Relaxed surfaces of Y2MoO5 (Pnma)

Miller indices refer to the conventional cell with roughly a = 9.7 Å, b = 6.6 Å, c = 5.9 Å. A slab's termination, or an adsorbate's site, needn't be the most stable one. Unless it was free, the lattice is the bulk crystal's, which may come from another functional.

A (001) slab (8 Mo, 40 O and 16 Y atoms, net moment 16 μB), relaxed in r2SCAN+U:
64
Lattice="6.5119 0 0 0 9.5663 0 0 0 26.177" pbc="T T F"
O 1.624 2.911 6.442
O 3.403 5.706 6.582
O 6.492 5.707 6.645
O 4.808 2.985 6.687
O 1.662 9.411 6.915
O 4.903 9.441 6.954
Mo 1.6 4.718 7.235
Y 0.036 7.934 7.33
Y 3.279 7.889 7.283
Y 3.197 1.723 7.437
Y 6.456 1.766 7.37
Mo 4.843 4.793 7.69
O 0.111 3.842 8.374
O 3.041 3.987 8.442
O 1.67 6.613 8.481
O 4.894 6.828 8.508
O 4.844 1.768 9.246
O 1.627 1.729 9.404
O 0.119 8.772 9.431
O 3.188 8.811 9.432
O 4.894 4.75 9.983
Y 0.015 6.444 10.181
Y 3.254 6.426 10.169
Mo 4.872 0.012 10.284
Y 3.242 3.095 10.514
Y 6.505 3.082 10.466
Mo 1.622 0.017 10.67
O 1.601 4.775 10.776
O 3.371 0.905 11.341
O 6.349 0.86 11.32
O 1.63 7.596 11.378
O 4.897 7.808 11.389
O 1.628 2.813 12.296
O 4.897 3.025 12.285
O 3.372 5.685 12.331
O 6.351 5.646 12.355
O 1.601 9.558 12.898
Mo 1.622 4.8 13.004
Y 3.242 7.875 13.16
Y 6.506 7.865 13.208
Mo 4.872 4.795 13.391
Y 3.252 1.64 13.505
Y 0.013 1.661 13.493
O 4.893 9.531 13.692
O 0.118 3.989 14.243
O 3.187 4.027 14.241
O 1.629 6.511 14.27
O 4.843 6.551 14.429
O 1.667 1.83 15.192
O 4.891 2.044 15.165
O 3.039 8.77 15.231
O 0.111 8.625 15.301
Mo 4.841 0.01 15.983
Y 3.193 6.505 16.237
Y 0.033 3.15 16.344
Y 6.451 6.549 16.306
Y 3.275 3.105 16.39
Mo 1.599 9.5 16.441
O 4.899 4.657 16.72
O 1.658 4.628 16.76
O 6.487 0.926 17.028
O 4.804 7.768 16.987
O 3.398 0.921 17.091
O 1.621 7.693 17.233

A (001) slab with H added as an adsorbate (1 H, 8 Mo, 40 O and 16 Y atoms, net moment 17 μB), relaxed in r2SCAN+U with the first 20 atoms held:
65
Lattice="6.5119 0 0 0 9.5663 0 0 0 26.177" pbc="T T F"
O 1.624 2.911 6.442
O 3.403 5.706 6.582
O 6.492 5.707 6.645
O 4.808 2.985 6.687
O 1.662 9.411 6.915
O 4.903 9.441 6.954
Mo 1.6 4.718 7.235
Y 0.036 7.934 7.33
Y 3.279 7.889 7.283
Y 3.197 1.723 7.437
Y 6.456 1.766 7.37
Mo 4.843 4.793 7.69
O 0.111 3.842 8.374
O 3.041 3.987 8.442
O 1.67 6.613 8.481
O 4.894 6.828 8.508
O 4.844 1.768 9.246
O 1.627 1.729 9.404
O 0.119 8.772 9.431
O 3.188 8.811 9.432
O 4.894 4.745 10
Y 0.014 6.44 10.18
Y 3.258 6.429 10.177
Mo 4.871 0.014 10.293
Y 3.237 3.096 10.523
Y 6.505 3.079 10.472
Mo 1.625 0.023 10.654
O 1.601 4.769 10.797
O 3.342 0.932 11.306
O 6.376 0.882 11.29
O 4.891 7.755 11.34
O 1.63 7.604 11.386
O 1.62 2.816 12.341
O 4.89 3.02 12.321
O 3.368 5.677 12.363
O 6.36 5.652 12.38
O 1.604 9.559 12.937
Mo 1.616 4.8 13.022
Y 3.253 7.896 13.177
Y 6.478 7.893 13.185
Mo 4.876 4.792 13.4
O 4.873 9.541 13.37
Y 3.271 1.577 13.52
Y 6.496 1.605 13.499
O 0.1 3.988 14.279
O 3.177 4.025 14.266
O 1.615 6.557 14.306
O 4.845 6.575 14.455
O 1.684 1.802 15.273
O 4.876 1.967 15.284
O 0.038 8.743 15.31
O 3.127 8.863 15.329
Mo 4.902 0.016 16.316
Y 6.467 6.514 16.263
Y 3.217 6.589 16.263
Y 0.029 3.13 16.375
Y 3.264 3.229 16.352
Mo 1.545 9.523 16.442
O 4.912 4.646 16.733
O 1.638 4.674 16.769
O 4.856 7.645 17.152
O 1.59 7.721 17.221
O 0.073 0.982 17.261
O 3.247 1.054 17.48
H 3.312 0.828 18.414

A (001) slab with H added as an adsorbate (1 H, 8 Mo, 40 O and 16 Y atoms, net moment 17 μB), relaxed in r2SCAN+U with the first 20 atoms held:
65
Lattice="6.5119 0 0 0 9.5663 0 0 0 26.177" pbc="T T F"
O 1.624 2.911 6.442
O 3.403 5.706 6.582
O 6.492 5.707 6.645
O 4.808 2.985 6.687
O 1.662 9.411 6.915
O 4.903 9.441 6.954
Mo 1.6 4.718 7.235
Y 0.036 7.934 7.33
Y 3.279 7.889 7.283
Y 3.197 1.723 7.437
Y 6.456 1.766 7.37
Mo 4.843 4.793 7.69
O 0.111 3.842 8.374
O 3.041 3.987 8.442
O 1.67 6.613 8.481
O 4.894 6.828 8.508
O 4.844 1.768 9.246
O 1.627 1.729 9.404
O 0.119 8.772 9.431
O 3.188 8.811 9.432
O 4.893 4.748 10.002
Y 0.019 6.435 10.186
Y 3.252 6.423 10.174
Mo 4.869 0.015 10.276
Y 3.242 3.099 10.511
Y 6.494 3.076 10.476
Mo 1.623 0.021 10.666
O 1.603 4.771 10.764
O 6.347 0.821 11.343
O 3.361 0.905 11.332
O 1.633 7.622 11.377
O 4.887 7.822 11.396
O 1.595 2.818 12.29
O 4.875 2.944 12.278
O 3.333 5.724 12.35
O 6.41 5.745 12.359
O 1.623 0.015 12.928
Mo 1.608 4.808 12.996
Y 3.243 7.873 13.151
Y 6.506 7.895 13.163
Mo 4.874 4.807 13.387
Y 3.231 1.687 13.465
Y 6.501 1.679 13.499
O 4.846 9.565 13.728
O 3.096 3.949 14.271
O 0.133 3.978 14.27
O 1.609 6.558 14.324
O 4.895 6.672 14.458
O 4.9 2.026 15.247
O 1.55 1.798 15.293
O 3.104 8.673 15.28
O 0.169 8.849 15.287
Mo 4.815 9.554 15.912
Y 3.271 6.511 16.209
Y 0.005 6.588 16.207
Y 3.223 3.157 16.33
Y 6.507 3.256 16.329
Mo 1.68 9.505 16.441
O 4.86 4.719 16.717
O 1.63 4.687 16.773
O 4.888 7.834 16.998
O 3.303 0.908 17.078
O 1.628 7.718 17.226
O 6.395 0.99 17.338
H 6.161 0.683 18.22

A (001) slab with H added as an adsorbate (1 H, 8 Mo, 40 O and 16 Y atoms, net moment 17 μB), relaxed in r2SCAN+U with the first 20 atoms held:
65
Lattice="6.5119 0 0 0 9.5663 0 0 0 26.177" pbc="T T F"
O 1.624 2.911 6.442
O 3.403 5.706 6.582
O 6.492 5.707 6.645
O 4.808 2.985 6.687
O 1.662 9.411 6.915
O 4.903 9.441 6.954
Mo 1.6 4.718 7.235
Y 0.036 7.934 7.33
Y 3.279 7.889 7.283
Y 3.197 1.723 7.437
Y 6.456 1.766 7.37
Mo 4.843 4.793 7.69
O 0.111 3.842 8.374
O 3.041 3.987 8.442
O 1.67 6.613 8.481
O 4.894 6.828 8.508
O 4.844 1.768 9.246
O 1.627 1.729 9.404
O 0.119 8.772 9.431
O 3.188 8.811 9.432
O 4.896 4.751 9.982
Y 0.019 6.449 10.193
Y 3.259 6.434 10.167
Mo 4.869 0.01 10.286
Y 3.234 3.099 10.507
Y 6.499 3.081 10.461
Mo 1.625 0.017 10.673
O 1.601 4.777 10.774
O 6.348 0.846 11.329
O 3.364 0.91 11.338
O 1.657 7.604 11.385
O 4.883 7.809 11.39
O 1.591 2.814 12.29
O 4.866 3.018 12.272
O 3.403 5.616 12.325
O 6.384 5.717 12.356
O 1.608 9.562 12.929
Mo 1.611 4.799 13
Y 3.247 7.878 13.196
Y 6.509 7.88 13.214
Mo 4.875 4.784 13.372
Y 3.225 1.657 13.494
Y 6.483 1.663 13.486
O 4.866 9.516 13.701
O 0.044 4.034 14.238
O 3.116 3.99 14.239
O 1.639 6.485 14.279
O 4.864 6.522 14.427
O 4.861 2.044 15.132
O 1.58 1.85 15.181
O 0.115 8.567 15.329
O 3.083 8.586 15.308
Mo 4.854 9.559 16.025
Y 3.247 6.462 16.199
Y 6.439 6.467 16.243
Mo 1.597 0.051 16.366
Y 3.217 3.111 16.36
Y 6.471 3.098 16.38
O 4.849 4.668 16.702
O 1.587 4.621 16.774
O 4.839 7.691 17.035
O 3.38 0.982 17.064
O 6.324 0.971 17.081
O 1.602 7.611 17.405
H 1.65 7.672 18.363

A (001) slab with H added as an adsorbate (1 H, 8 Mo, 40 O and 16 Y atoms, net moment 17 μB), relaxed in r2SCAN+U with the first 20 atoms held:
65
Lattice="6.5119 0 0 0 9.5663 0 0 0 26.177" pbc="T T F"
O 1.624 2.911 6.442
O 3.403 5.706 6.582
O 6.492 5.707 6.645
O 4.808 2.985 6.687
O 1.662 9.411 6.915
O 4.903 9.441 6.954
Mo 1.6 4.718 7.235
Y 0.036 7.934 7.33
Y 3.279 7.889 7.283
Y 3.197 1.723 7.437
Y 6.456 1.766 7.37
Mo 4.843 4.793 7.69
O 0.111 3.842 8.374
O 3.041 3.987 8.442
O 1.67 6.613 8.481
O 4.894 6.828 8.508
O 4.844 1.768 9.246
O 1.627 1.729 9.404
O 0.119 8.772 9.431
O 3.188 8.811 9.432
O 4.895 4.752 10.004
Y 0.02 6.445 10.201
Y 3.253 6.424 10.178
Mo 4.87 0.014 10.277
Y 3.247 3.095 10.512
Y 6.499 3.086 10.465
Mo 1.622 0.02 10.663
O 1.604 4.777 10.769
O 6.354 0.845 11.32
O 3.364 0.889 11.343
O 1.643 7.625 11.382
O 4.891 7.826 11.404
O 1.619 2.821 12.283
O 4.883 2.956 12.268
O 3.339 5.735 12.359
O 6.416 5.754 12.383
O 1.599 0.01 12.931
Mo 1.619 4.801 13.001
Y 3.251 7.902 13.151
Y 6.504 7.896 13.197
Mo 4.873 4.801 13.395
Y 0.003 1.699 13.457
Y 3.236 1.68 13.477
O 4.903 9.561 13.711
O 0.138 3.971 14.288
O 3.103 3.977 14.294
O 1.624 6.523 14.343
O 4.843 6.65 14.516
O 1.654 1.78 15.24
O 4.883 2.031 15.181
O 3.066 8.793 15.255
O 0.073 8.607 15.362
Mo 4.851 0.087 15.928
Y 3.177 6.387 16.12
Y 0.002 6.426 16.17
Y 0.025 3.115 16.343
Y 3.25 3.089 16.37
Mo 1.596 9.459 16.44
O 4.884 4.651 16.722
O 1.629 4.644 16.756
O 3.44 0.909 17.12
O 6.478 0.906 17.063
O 4.807 7.731 17.143
O 1.643 7.625 17.191
H 4.678 7.98 18.063

A (001) slab with H added as an adsorbate (1 H, 8 Mo, 40 O and 16 Y atoms, net moment 17 μB), relaxed in r2SCAN+U with the first 20 atoms held:
65
Lattice="6.5119 0 0 0 9.5663 0 0 0 26.177" pbc="T T F"
O 1.624 2.911 6.442
O 3.403 5.706 6.582
O 6.492 5.707 6.645
O 4.808 2.985 6.687
O 1.662 9.411 6.915
O 4.903 9.441 6.954
Mo 1.6 4.718 7.235
Y 0.036 7.934 7.33
Y 3.279 7.889 7.283
Y 3.197 1.723 7.437
Y 6.456 1.766 7.37
Mo 4.843 4.793 7.69
O 0.111 3.842 8.374
O 3.041 3.987 8.442
O 1.67 6.613 8.481
O 4.894 6.828 8.508
O 4.844 1.768 9.246
O 1.627 1.729 9.404
O 0.119 8.772 9.431
O 3.188 8.811 9.432
O 4.895 4.748 10.002
Y 0.021 6.434 10.185
Y 3.254 6.422 10.175
Mo 4.868 0.014 10.276
Y 3.246 3.092 10.518
Y 6.499 3.081 10.469
Mo 1.623 0.021 10.666
O 1.605 4.77 10.764
O 6.351 0.837 11.33
O 3.365 0.891 11.345
O 1.639 7.622 11.377
O 4.887 7.823 11.397
O 1.611 2.817 12.29
O 4.886 2.944 12.277
O 3.338 5.727 12.345
O 6.414 5.741 12.364
O 1.604 0.015 12.928
Mo 1.617 4.807 12.997
Y 3.243 7.887 13.159
Y 6.506 7.88 13.155
Mo 4.873 4.806 13.386
Y 3.236 1.669 13.497
Y 6.506 1.696 13.466
O 4.892 9.563 13.727
O 0.136 3.957 14.28
O 3.098 3.967 14.259
O 1.632 6.557 14.323
O 4.846 6.671 14.459
O 4.85 2.026 15.244
O 1.676 1.796 15.296
O 0.125 8.672 15.28
O 3.06 8.847 15.289
Mo 4.926 9.552 15.913
Y 6.477 6.507 16.205
Y 3.232 6.59 16.21
Y 0.006 3.157 16.338
Y 3.236 3.255 16.323
Mo 1.548 9.506 16.441
O 4.886 4.719 16.714
O 1.604 4.684 16.774
O 4.858 7.833 16.999
O 6.435 0.905 17.08
O 1.601 7.717 17.224
O 3.339 0.997 17.341
H 3.579 0.694 18.222

A (001) slab (8 Mo, 40 O and 16 Y atoms, net moment 16 μB), relaxed in r2SCAN+U with the first 20 atoms held:
64
Lattice="6.5119 0 0 0 9.5663 0 0 0 26.177" pbc="T T F"
O 1.624 2.911 6.442
O 3.403 5.706 6.582
O 6.492 5.707 6.645
O 4.808 2.985 6.687
O 1.662 9.411 6.915
O 4.903 9.441 6.954
Mo 1.6 4.718 7.235
Y 0.036 7.934 7.33
Y 3.279 7.889 7.283
Y 3.197 1.723 7.437
Y 6.456 1.766 7.37
Mo 4.843 4.793 7.69
O 0.111 3.842 8.374
O 3.041 3.987 8.442
O 1.67 6.613 8.481
O 4.894 6.828 8.508
O 4.844 1.768 9.246
O 1.627 1.729 9.404
O 0.119 8.772 9.431
O 3.188 8.811 9.432
O 4.894 4.75 10.005
Y 0.02 6.436 10.189
Y 3.252 6.423 10.178
Mo 4.868 0.017 10.274
Y 3.244 3.096 10.514
Y 6.497 3.08 10.472
Mo 1.623 0.021 10.664
O 1.604 4.775 10.764
O 6.347 0.829 11.336
O 3.365 0.898 11.338
O 1.636 7.621 11.377
O 4.886 7.828 11.404
O 1.604 2.823 12.282
O 4.88 2.951 12.274
O 3.333 5.734 12.357
O 6.415 5.752 12.37
O 1.614 0.013 12.909
Mo 1.613 4.806 13
Y 3.242 7.898 13.152
Y 6.507 7.904 13.158
Mo 4.873 4.804 13.384
Y 3.234 1.681 13.481
Y 6.505 1.69 13.482
O 4.87 0.007 13.752
O 0.136 3.97 14.278
O 3.095 3.961 14.268
O 1.62 6.567 14.342
O 4.871 6.667 14.463
O 1.612 1.766 15.211
O 4.874 2.044 15.254
O 0.161 8.771 15.284
O 3.068 8.772 15.285
Mo 4.873 0.014 15.968
Y 3.267 6.524 16.172
Y 6.481 6.522 16.17
Y 0.005 3.173 16.342
Y 3.221 3.172 16.334
Mo 1.616 9.507 16.486
O 4.873 4.726 16.684
O 1.617 4.713 16.758
O 4.873 7.807 16.973
O 0.023 0.936 17.113
O 3.205 0.938 17.114
O 1.618 7.835 17.242
